Relaxed structures from a DFT study of Si2H6 adsorbed on Rh(111) precovered with 9.9 Si per nm²

They can include metastable forms and reference structures, such as a clean host or a free molecule. Learned potentials proposed many of the starting structures, and made any amorphous part.

A slab (H6Rh64Si12), relaxed in rev-vdW-DF2 with the first 32 atoms held:
82
Lattice="10.7803 0 0 -5.3901 9.336 0 0 0 27.5" pbc="T T F"
Rh 0 1.556 6
Rh 2.695 1.556 6
Rh 5.39 1.556 6
Rh 8.085 1.556 6
Rh -1.347 3.89 6
Rh 1.347 3.89 6
Rh 4.043 3.89 6
Rh 6.738 3.89 6
Rh -2.695 6.224 6
Rh 0 6.224 6
Rh 2.695 6.224 6
Rh 5.39 6.224 6
Rh -4.043 8.558 6
Rh -1.348 8.558 6
Rh 1.348 8.558 6
Rh 4.043 8.558 6
Rh 1.347 0.778 8.2
Rh 4.043 0.778 8.2
Rh 6.738 0.778 8.2
Rh 9.433 0.778 8.2
Rh 0 3.112 8.2
Rh 2.695 3.112 8.2
Rh 5.39 3.112 8.2
Rh 8.085 3.112 8.2
Rh -1.347 5.446 8.2
Rh 1.347 5.446 8.2
Rh 4.043 5.446 8.2
Rh 6.738 5.446 8.2
Rh -2.695 7.78 8.2
Rh 0 7.78 8.2
Rh 2.695 7.78 8.2
Rh 5.39 7.78 8.2
Rh -2.69 4.671 10.348
Rh 2.695 0.006 10.38
Rh 10.774 0.005 10.365
Rh 1.338 2.344 10.365
Rh 4.051 2.338 10.366
Rh 6.743 2.346 10.367
Rh 9.427 2.336 10.362
Rh -0.003 4.67 10.364
Rh 2.684 4.678 10.354
Rh 5.395 4.663 10.374
Rh -1.358 6.995 10.361
Rh 1.344 7.006 10.359
Rh 4.04 7.001 10.368
Rh 6.734 6.998 10.353
Rh -0.002 9.329 10.358
Rh 2.687 9.331 10.367
Rh 2.676 1.548 12.645
Rh 0.018 1.556 12.641
Rh 5.378 1.565 12.629
Rh 8.066 1.567 12.649
Rh -1.384 3.892 12.621
Rh 1.347 3.89 12.644
Rh 4.04 3.884 12.63
Rh 6.729 3.882 12.618
Rh -2.717 6.198 12.617
Rh -0.002 6.239 12.624
Rh 2.668 6.237 12.614
Rh 5.393 6.213 12.648
Rh -4.056 8.57 12.609
Rh 1.318 8.556 12.596
Rh 4.036 8.558 12.623
Rh -1.327 8.571 12.668
Si -1.343 2.332 14.448
Si 5.428 3.183 14.437
Si -4.039 7.045 14.448
Si 2.59 9.269 14.409
Si 1.306 0.73 14.467
Si 4.056 0.797 14.479
Si -0.029 4.684 14.473
Si 2.733 4.672 14.458
Si -1.36 6.982 14.456
Si 4.016 7.006 14.47
H 1.175 7.206 16.439
H 6.671 1.601 16.891
Si 0.821 7.871 17.732
H 8.689 0.568 17.771
H -0.667 7.996 17.805
Si 7.205 0.655 17.92
H 1.285 6.995 18.85
H 6.893 1.215 19.272

A slab (H6Rh64Si12), relaxed in rev-vdW-DF2 with the first 32 atoms held:
82
Lattice="10.7803 0 0 -5.3901 9.336 0 0 0 27.5" pbc="T T F"
Rh 0 1.556 6
Rh 2.695 1.556 6
Rh 5.39 1.556 6
Rh 8.085 1.556 6
Rh -1.347 3.89 6
Rh 1.347 3.89 6
Rh 4.043 3.89 6
Rh 6.738 3.89 6
Rh -2.695 6.224 6
Rh 0 6.224 6
Rh 2.695 6.224 6
Rh 5.39 6.224 6
Rh -4.043 8.558 6
Rh -1.348 8.558 6
Rh 1.348 8.558 6
Rh 4.043 8.558 6
Rh 1.347 0.778 8.2
Rh 4.043 0.778 8.2
Rh 6.738 0.778 8.2
Rh 9.433 0.778 8.2
Rh 0 3.112 8.2
Rh 2.695 3.112 8.2
Rh 5.39 3.112 8.2
Rh 8.085 3.112 8.2
Rh -1.347 5.446 8.2
Rh 1.347 5.446 8.2
Rh 4.043 5.446 8.2
Rh 6.738 5.446 8.2
Rh -2.695 7.78 8.2
Rh 0 7.78 8.2
Rh 2.695 7.78 8.2
Rh 5.39 7.78 8.2
Rh 2.695 0.006 10.377
Rh 10.773 0.005 10.363
Rh 1.337 2.344 10.364
Rh 4.051 2.338 10.365
Rh 6.744 2.346 10.368
Rh 9.426 2.337 10.364
Rh -2.69 4.672 10.351
Rh -0.004 4.67 10.365
Rh 2.683 4.679 10.351
Rh 5.395 4.663 10.373
Rh -1.359 6.995 10.362
Rh 1.343 7.005 10.36
Rh 4.041 7.001 10.369
Rh 6.734 6.996 10.355
Rh -0.001 9.329 10.355
Rh 2.687 9.331 10.369
Rh 2.675 1.549 12.645
Rh 0.018 1.556 12.638
Rh 5.377 1.564 12.625
Rh -1.385 3.892 12.627
Rh 1.349 3.89 12.64
Rh 4.039 3.885 12.624
Rh 6.728 3.881 12.617
Rh -2.713 6.201 12.631
Rh -0.003 6.239 12.627
Rh 2.669 6.237 12.612
Rh -4.056 8.572 12.6
Rh 1.318 8.556 12.596
Rh 4.036 8.559 12.625
Rh 8.065 1.565 12.661
Rh 5.396 6.213 12.653
Rh -1.328 8.574 12.655
Si 5.416 3.177 14.426
Si -4.038 7.064 14.448
Si 2.584 9.254 14.419
Si 1.302 0.727 14.465
Si 4.055 0.79 14.476
Si -1.334 2.326 14.452
Si -0.021 4.683 14.473
Si 2.736 4.67 14.456
Si -1.342 7.008 14.463
Si 4.014 7.005 14.471
H 7.921 4.616 16.138
H 6.54 1.275 16.88
H 5.862 4.898 17.392
Si 7.254 4.355 17.452
Si 7.243 2.058 17.944
H 8.642 1.547 18.06
H -2.769 5.09 18.513
H 6.536 1.83 19.241

A slab (H6Rh64Si12), relaxed in rev-vdW-DF2 with the first 32 atoms held:
82
Lattice="10.7803 0 0 -5.3901 9.336 0 0 0 27.5" pbc="T T F"
Rh 0 1.556 6
Rh 2.695 1.556 6
Rh 5.39 1.556 6
Rh 8.085 1.556 6
Rh -1.347 3.89 6
Rh 1.347 3.89 6
Rh 4.043 3.89 6
Rh 6.738 3.89 6
Rh -2.695 6.224 6
Rh 0 6.224 6
Rh 2.695 6.224 6
Rh 5.39 6.224 6
Rh -4.043 8.558 6
Rh -1.348 8.558 6
Rh 1.348 8.558 6
Rh 4.043 8.558 6
Rh 1.347 0.778 8.2
Rh 4.043 0.778 8.2
Rh 6.738 0.778 8.2
Rh 9.433 0.778 8.2
Rh 0 3.112 8.2
Rh 2.695 3.112 8.2
Rh 5.39 3.112 8.2
Rh 8.085 3.112 8.2
Rh -1.347 5.446 8.2
Rh 1.347 5.446 8.2
Rh 4.043 5.446 8.2
Rh 6.738 5.446 8.2
Rh -2.695 7.78 8.2
Rh 0 7.78 8.2
Rh 2.695 7.78 8.2
Rh 5.39 7.78 8.2
Rh 2.695 0.006 10.377
Rh 10.773 0.005 10.363
Rh 1.337 2.344 10.364
Rh 4.051 2.338 10.365
Rh 6.744 2.346 10.368
Rh 9.426 2.337 10.364
Rh -2.69 4.672 10.351
Rh -0.004 4.67 10.365
Rh 2.683 4.679 10.351
Rh 5.395 4.663 10.373
Rh -1.359 6.995 10.362
Rh 1.343 7.005 10.36
Rh 4.041 7.001 10.369
Rh 6.734 6.996 10.355
Rh -0.001 9.329 10.355
Rh 2.687 9.331 10.369
Rh 2.674 1.549 12.645
Rh 0.017 1.556 12.638
Rh 5.377 1.564 12.624
Rh -1.385 3.892 12.628
Rh 1.348 3.89 12.641
Rh 4.039 3.886 12.624
Rh 6.728 3.882 12.615
Rh -2.713 6.201 12.631
Rh -0.003 6.239 12.627
Rh 2.669 6.237 12.612
Rh -4.057 8.572 12.6
Rh 1.318 8.556 12.597
Rh 4.036 8.559 12.625
Rh 8.064 1.565 12.662
Rh 5.396 6.213 12.653
Rh -1.328 8.574 12.656
Si 5.417 3.177 14.426
Si -4.039 7.064 14.448
Si 2.584 9.254 14.419
Si 1.302 0.726 14.465
Si 4.055 0.791 14.476
Si -1.334 2.326 14.452
Si -0.021 4.683 14.474
Si 2.736 4.671 14.456
Si -1.342 7.008 14.463
Si 4.015 7.006 14.471
H 7.915 4.623 16.142
H 6.543 1.276 16.877
H 5.853 4.895 17.396
Si 7.248 4.357 17.455
Si 7.242 2.06 17.943
H 8.642 1.552 18.061
H -2.78 5.092 18.518
H 6.533 1.828 19.238

A slab (H6Rh64Si12), relaxed in rev-vdW-DF2 with the first 32 atoms held:
82
Lattice="10.7803 0 0 -5.3901 9.336 0 0 0 27.5" pbc="T T F"
Rh 0 1.556 6
Rh 2.695 1.556 6
Rh 5.39 1.556 6
Rh 8.085 1.556 6
Rh -1.347 3.89 6
Rh 1.347 3.89 6
Rh 4.043 3.89 6
Rh 6.738 3.89 6
Rh -2.695 6.224 6
Rh 0 6.224 6
Rh 2.695 6.224 6
Rh 5.39 6.224 6
Rh -4.043 8.558 6
Rh -1.348 8.558 6
Rh 1.348 8.558 6
Rh 4.043 8.558 6
Rh 1.347 0.778 8.2
Rh 4.043 0.778 8.2
Rh 6.738 0.778 8.2
Rh 9.433 0.778 8.2
Rh 0 3.112 8.2
Rh 2.695 3.112 8.2
Rh 5.39 3.112 8.2
Rh 8.085 3.112 8.2
Rh -1.347 5.446 8.2
Rh 1.347 5.446 8.2
Rh 4.043 5.446 8.2
Rh 6.738 5.446 8.2
Rh -2.695 7.78 8.2
Rh 0 7.78 8.2
Rh 2.695 7.78 8.2
Rh 5.39 7.78 8.2
Rh 2.695 0.006 10.376
Rh 10.773 0.005 10.362
Rh 1.337 2.344 10.363
Rh 4.051 2.338 10.365
Rh 6.744 2.346 10.368
Rh 9.426 2.337 10.364
Rh -2.69 4.672 10.352
Rh -0.004 4.67 10.365
Rh 2.684 4.679 10.352
Rh 5.395 4.663 10.375
Rh -1.359 6.994 10.362
Rh 1.343 7.005 10.36
Rh 4.041 7 10.369
Rh 6.734 6.996 10.354
Rh -0.001 9.328 10.355
Rh 2.687 9.331 10.368
Rh 2.674 1.549 12.643
Rh 0.018 1.556 12.638
Rh 5.378 1.562 12.624
Rh -1.384 3.891 12.629
Rh 1.349 3.89 12.64
Rh 4.039 3.886 12.628
Rh 6.729 3.882 12.619
Rh -2.713 6.201 12.631
Rh -0.002 6.239 12.627
Rh 2.669 6.237 12.612
Rh -4.056 8.573 12.597
Rh 1.319 8.556 12.597
Rh 4.036 8.559 12.622
Rh 8.065 1.565 12.662
Rh 5.396 6.213 12.654
Rh -1.327 8.573 12.656
Si 5.42 3.17 14.425
Si -4.037 7.07 14.445
Si 2.586 9.255 14.418
Si 1.304 0.725 14.464
Si 4.051 0.791 14.474
Si -1.334 2.324 14.453
Si -0.021 4.684 14.473
Si 2.734 4.672 14.457
Si -1.343 7.006 14.464
Si 4.014 7.008 14.47
H 7.977 4.501 16.352
H 6.759 1.276 16.704
H 5.743 5.204 16.994
Si 6.936 4.412 17.424
Si 6.362 2.166 17.843
H 4.891 2.031 18.06
H 7.492 5.04 18.663
H 7.075 1.681 19.066

A slab (H6Rh64Si12), relaxed in rev-vdW-DF2 with the first 32 atoms held:
82
Lattice="10.7803 0 0 -5.3901 9.336 0 0 0 27.5" pbc="T T F"
Rh 0 1.556 6
Rh 2.695 1.556 6
Rh 5.39 1.556 6
Rh 8.085 1.556 6
Rh -1.347 3.89 6
Rh 1.347 3.89 6
Rh 4.043 3.89 6
Rh 6.738 3.89 6
Rh -2.695 6.224 6
Rh 0 6.224 6
Rh 2.695 6.224 6
Rh 5.39 6.224 6
Rh -4.043 8.558 6
Rh -1.348 8.558 6
Rh 1.348 8.558 6
Rh 4.043 8.558 6
Rh 1.347 0.778 8.2
Rh 4.043 0.778 8.2
Rh 6.738 0.778 8.2
Rh 9.433 0.778 8.2
Rh 0 3.112 8.2
Rh 2.695 3.112 8.2
Rh 5.39 3.112 8.2
Rh 8.085 3.112 8.2
Rh -1.347 5.446 8.2
Rh 1.347 5.446 8.2
Rh 4.043 5.446 8.2
Rh 6.738 5.446 8.2
Rh -2.695 7.78 8.2
Rh 0 7.78 8.2
Rh 2.695 7.78 8.2
Rh 5.39 7.78 8.2
Rh 2.695 0.006 10.375
Rh 10.773 0.005 10.362
Rh 1.337 2.344 10.363
Rh 4.051 2.338 10.365
Rh 6.744 2.346 10.368
Rh 9.426 2.337 10.364
Rh -2.69 4.672 10.351
Rh -0.004 4.67 10.365
Rh 2.684 4.679 10.352
Rh 5.395 4.663 10.374
Rh -1.359 6.994 10.362
Rh 1.343 7.005 10.36
Rh 4.041 7 10.369
Rh 6.734 6.996 10.354
Rh -0.001 9.328 10.355
Rh 2.687 9.331 10.368
Rh 2.675 1.549 12.643
Rh 0.018 1.556 12.638
Rh 5.377 1.562 12.625
Rh -1.384 3.892 12.629
Rh 1.349 3.89 12.64
Rh 4.039 3.886 12.628
Rh 6.729 3.882 12.618
Rh -2.713 6.201 12.631
Rh -0.002 6.239 12.627
Rh 2.669 6.237 12.612
Rh -4.056 8.573 12.596
Rh 1.319 8.556 12.597
Rh 4.036 8.559 12.623
Rh 8.065 1.565 12.662
Rh 5.396 6.213 12.655
Rh -1.327 8.573 12.655
Si 5.421 3.172 14.425
Si -4.037 7.07 14.445
Si 2.586 9.256 14.419
Si 1.304 0.725 14.464
Si 4.051 0.789 14.473
Si -1.334 2.324 14.453
Si -0.021 4.684 14.473
Si 2.734 4.672 14.457
Si -1.343 7.006 14.464
Si 4.014 7.008 14.47
H 7.976 4.482 16.335
H 6.756 1.27 16.72
H 5.76 5.224 16.994
Si 6.942 4.41 17.415
Si 6.328 2.174 17.836
H 4.848 2.056 18.001
H 7.518 5.028 18.65
H 6.99 1.694 19.088
